Relaxed structures: I4/mmm Ba2ZrS4(001) on P21/m ZrS3(001)

3 cells of Ba2ZrS4(001) on 4 of ZrS3(001), with [1-10] along [010]; the film is strained by +3.7% and −2.2% in the plane and −0.1% along its normal. The learned potential PET-MAD placed the film on the substrate, for up to three pairs of terminations. DFT then relaxed up to 6 Å on each side of the interface, with the rest of the substrate held and the rest of the film rigid, and the same atoms of each slab alone.

The interface (18 Ba, 108 S and 33 Zr atoms), relaxed in r2SCAN+rVV10:
159
Lattice="-7.2734 0 0 -3.6367 -10.2858 0 0 0 61.44" pbc="T T F"
S -10.007 -8.307 6.957
S -6.37 -8.307 6.957
S -6.364 -5.229 6.951
S -2.727 -5.229 6.951
S -6.37 -3.164 6.957
S -2.734 -3.164 6.957
S -6.364 -0.086 6.951
S -2.727 -0.086 6.951
Zr -8.184 -9.339 8.526
Zr -4.548 -9.339 8.526
Zr -8.184 -4.196 8.526
Zr -4.548 -4.196 8.526
S -8.183 -6.767 9.439
S -4.546 -6.767 9.439
S -4.546 -1.624 9.439
S -0.909 -1.624 9.439
S -10.002 -9.344 10.39
S -6.365 -9.344 10.39
S -6.365 -4.201 10.39
S -2.728 -4.201 10.39
Zr -6.364 -6.771 11.302
Zr -2.728 -6.771 11.302
Zr -6.364 -1.628 11.302
Zr -2.728 -1.628 11.302
S -8.183 -7.812 12.862
S -4.546 -7.812 12.862
S -8.183 -5.748 12.882
S -4.546 -5.748 12.882
S -8.183 -2.669 12.862
S -4.546 -2.669 12.862
S -4.546 -0.605 12.882
S -0.909 -0.605 12.882
S -10.001 -9.2 15.901
S -6.364 -9.2 15.901
S -6.364 -7.137 15.921
S -2.728 -7.137 15.921
S -6.364 -4.057 15.901
S -2.728 -4.057 15.901
S -6.364 -1.994 15.921
S -2.728 -1.994 15.921
Zr -8.183 -8.178 17.481
Zr -4.546 -8.178 17.481
Zr -8.183 -3.035 17.481
Zr -4.546 -3.035 17.481
S -8.183 -5.605 18.378
S -4.546 -5.605 18.378
S -4.546 -0.462 18.378
S -0.909 -0.462 18.378
S -10.001 -8.178 19.351
S -6.364 -8.178 19.351
S -6.364 -3.035 19.351
S -2.728 -3.035 19.351
Zr -6.364 -5.605 20.248
Zr -2.728 -5.605 20.248
Zr -6.364 -0.462 20.248
Zr -2.728 -0.462 20.248
S -8.183 -9.726 21.828
S -4.546 -9.726 21.828
S -8.183 -6.646 21.808
S -4.546 -6.646 21.808
S -8.183 -4.583 21.828
S -4.546 -4.583 21.828
S -4.546 -1.503 21.808
S -0.909 -1.503 21.808
S -10.001 -8.034 24.848
S -6.364 -8.034 24.848
S -6.364 -2.892 24.848
S -2.728 -2.892 24.848
S -6.364 -5.971 24.868
S -2.728 -5.971 24.868
S -6.364 -0.828 24.868
S -2.728 -0.828 24.868
Zr -8.183 -7.012 26.427
Zr -4.546 -7.012 26.427
Zr -4.546 -1.869 26.427
Zr -0.909 -1.869 26.427
S -8.184 -9.581 27.32
S -4.549 -9.583 27.32
S -8.178 -4.44 27.326
S -4.549 -4.44 27.326
S -6.365 -7.013 28.301
S -2.727 -7.007 28.299
S -6.365 -1.864 28.298
S -2.727 -1.877 28.297
Zr -10.003 -9.556 29.188
Zr -6.369 -9.607 29.187
Zr -6.364 -4.433 29.197
Zr -2.725 -4.449 29.193
S -8.162 -8.555 30.781
S -4.582 -8.547 30.753
S -8.176 -5.473 30.783
S -4.548 -5.47 30.776
S -8.192 -3.401 30.771
S -4.531 -3.397 30.76
S -4.575 -0.339 30.757
S -0.881 -0.331 30.756
S -2.947 -7.531 33.66
S -6.274 -4.109 33.685
S -2.682 -0.716 33.664
Ba -6.261 -7.523 34.01
Ba -2.9 -4.103 34.027
Ba -6.497 -0.721 34.039
S -8.22 -9.247 36.14
S -8.225 -5.838 36.145
Zr -2.771 -7.546 36.183
Zr -6.417 -4.12 36.209
S -4.614 -2.377 36.235
S -0.977 -2.428 36.214
Zr -2.779 -0.685 36.192
S -4.584 -9.271 36.259
S -4.587 -5.824 36.281
Ba -6.406 -7.545 38.447
Ba -2.769 -4.117 38.447
Ba -6.406 -0.688 38.447
S -2.775 -7.545 38.795
S -6.411 -4.117 38.795
S -2.775 -0.688 38.795
S -6.409 -7.548 41.517
S -2.772 -4.12 41.517
S -6.409 -0.691 41.517
Ba -2.772 -7.546 41.866
Ba -6.409 -4.117 41.866
Ba -2.772 -0.689 41.866
S -8.225 -9.261 44.089
S -4.593 -9.261 44.091
Zr -6.408 -7.543 44.092
S -8.23 -5.832 44.091
S -4.588 -5.833 44.089
Zr -2.772 -4.115 44.092
S -4.593 -2.404 44.091
S -0.951 -2.404 44.089
Zr -6.408 -0.686 44.092
Ba -2.769 -7.545 46.317
Ba -6.406 -4.117 46.317
Ba -2.769 -0.688 46.317
S -6.411 -7.545 46.665
S -2.775 -4.117 46.665
S -6.411 -0.688 46.665
S -2.772 -7.548 49.386
S -6.409 -4.12 49.386
S -2.772 -0.691 49.386
Ba -6.409 -7.546 49.736
Ba -2.772 -4.117 49.736
Ba -6.409 -0.689 49.736
S -8.223 -9.261 51.959
S -4.585 -9.262 51.959
Zr -2.763 -7.545 51.994
S -8.222 -5.834 51.959
S -4.586 -5.833 51.959
Zr -6.4 -4.117 51.994
S -4.585 -2.405 51.959
S -0.949 -2.404 51.959
Zr -2.763 -0.688 51.994
Ba -6.388 -7.548 54.081
Ba -2.752 -4.119 54.081
Ba -6.388 -0.69 54.081
S -2.785 -7.552 54.524
S -6.422 -4.123 54.524
S -2.785 -0.695 54.524

The strained slab of I4/mmm Ba2ZrS4(001) alone (18 Ba, 36 S and 9 Zr atoms), relaxed in r2SCAN+rVV10:
63
Lattice="-7.2734 0 0 -3.6367 -10.2858 0 0 0 34.56" pbc="T T F"
S -2.911 -7.54 6.837
S -6.591 -4.123 6.837
S -2.56 -0.678 6.838
Ba -6.292 -7.54 7.264
Ba -2.613 -4.124 7.261
Ba -6.587 -0.68 7.26
S -8.24 -9.269 9.333
S -4.599 -2.394 9.316
Zr -2.771 -7.545 9.371
S -8.203 -5.863 9.42
S -4.567 -5.795 9.401
Zr -6.405 -4.114 9.371
Zr -2.779 -0.687 9.37
S -4.605 -9.245 9.479
S -0.962 -2.407 9.484
Ba -6.414 -7.543 11.634
Ba -2.778 -4.114 11.634
Ba -6.414 -0.685 11.634
S -2.784 -7.543 11.982
S -6.42 -4.114 11.982
S -2.784 -0.685 11.982
S -6.418 -7.545 14.703
S -2.781 -4.117 14.703
S -6.418 -0.688 14.703
Ba -2.781 -7.543 15.052
Ba -6.417 -4.114 15.052
Ba -2.781 -0.686 15.052
S -8.233 -9.258 17.276
S -4.602 -9.258 17.278
Zr -6.417 -7.54 17.279
S -8.238 -5.83 17.278
S -4.597 -5.83 17.276
Zr -2.78 -4.112 17.279
S -4.602 -2.401 17.278
S -0.96 -2.401 17.276
Zr -6.417 -0.683 17.279
Ba -2.778 -7.543 19.503
Ba -6.414 -4.114 19.503
Ba -2.778 -0.685 19.503
S -6.42 -7.543 19.852
S -2.784 -4.114 19.852
S -6.42 -0.685 19.852
S -2.781 -7.545 22.573
S -6.418 -4.117 22.573
S -2.781 -0.688 22.573
Ba -6.417 -7.543 22.922
Ba -2.781 -4.114 22.922
Ba -6.417 -0.686 22.922
S -8.231 -9.258 25.145
S -4.593 -9.26 25.146
S -8.23 -5.831 25.146
S -4.595 -5.83 25.145
S -4.593 -2.402 25.146
S -0.958 -2.401 25.145
Zr -2.772 -7.542 25.181
Zr -6.409 -4.114 25.181
Zr -2.772 -0.685 25.181
Ba -6.397 -7.545 27.268
Ba -2.76 -4.116 27.268
Ba -6.397 -0.688 27.268
S -2.794 -7.549 27.711
S -6.431 -4.12 27.711
S -2.794 -0.692 27.711
